Sc3Ti2N4 (R-3m)

Sc3Ti2N4 was derived from Sc3Zr2N4 (R-3m; itself a constructed crystal) by replacing Zr by Ti.

Method
The geometry is from r2SCAN (500 eV cutoff) under symmetry constraints. Values from the hybrid HSE06, PBEsol and the machine-learned potential PET-OMAD-S follow a separate relaxation.

Computing times, on virtual CPUs of a shared AMD EPYC server
Method | k-points | One run
r2SCAN | 12×12×12 | 91 s on 1 CPU
PBEsol | 12×12×12 | 70 s on 1 CPU
HSE06 | 11×11×11 | 38 s on 16 CPUs
PET-OMAD-S | n/a | under 1 s on 1 CPU
PBEsol+DMFT (w2dynamics) | 12×12×12 | not given
One run is the wall time to compute the 9-atom cell from scratch, at fixed geometry with those k-points, plus any analysis of its bands, orbitals and charges, which differs between methods. DMFT's k-points and times are for primitive cells, which can have fewer atoms, and one run covers its bands and all the iterations of its loop.

HSE06 tends to make a metal's bands too wide and its moments too large, so a GGA is often nearer to measurement. The density of states is a broadened average over interpolated bands, and can be 20% or more from the value at the Fermi level itself.

Structure
The crystal is trigonal (R-3m). Its primitive cell in POSCAR format:
Sc3Ti2N4
1.0
-3.099 0 0
1.5495 -2.6838 0
1.5495 0.8946 12.778
N Sc Ti
4 3 2
Direct
0.1939 0.097 0.2909
0.8061 0.903 0.7091
0.5981 0.299 0.8971
0.4019 0.701 0.1029
0 0 0
0.4091 0.2045 0.6136
0.5909 0.7955 0.3864
0.7983 0.3992 0.1975
0.2017 0.6008 0.8025

Properties
Formation energy (eV/atom): r2SCAN gives −1.848, HSE06 gives −1.753, PBEsol gives −1.800, PET-OMAD-S gives −1.834
Volume per atom (Å³): r2SCAN gives 11.81, HSE06 gives 11.67, PBEsol gives 11.55, PET-OMAD-S gives 11.49
Bulk modulus (GPa): PET-OMAD-S gives 168
Density of states at E_F (states/eV per atom): r2SCAN gives 0.38, HSE06 gives 0.28, PBEsol gives 0.39
Highest phonon at Γ (cm⁻¹): PBEsol gives 618, PET-OMAD-S gives 614

It has no band gap in r2SCAN, and the states at the Fermi level are mainly Ti d and Sc d. It has none in HSE06 either. Dynamical mean-field theory (PBEsol+DMFT in w2dynamics; U = 4.6 eV and J = 0.57 eV on Ti d; a static U of 6 eV on N p) describes the paramagnet at 600 K. Such results depend on U and J, and some true Mott insulators stay metals. The paramagnet is a Fermi liquid. It has a mass enhancement of 1.1 and no large unscreened d moment.

Stability
At 0 K, PBEsol finds no imaginary vibration at the zone centre.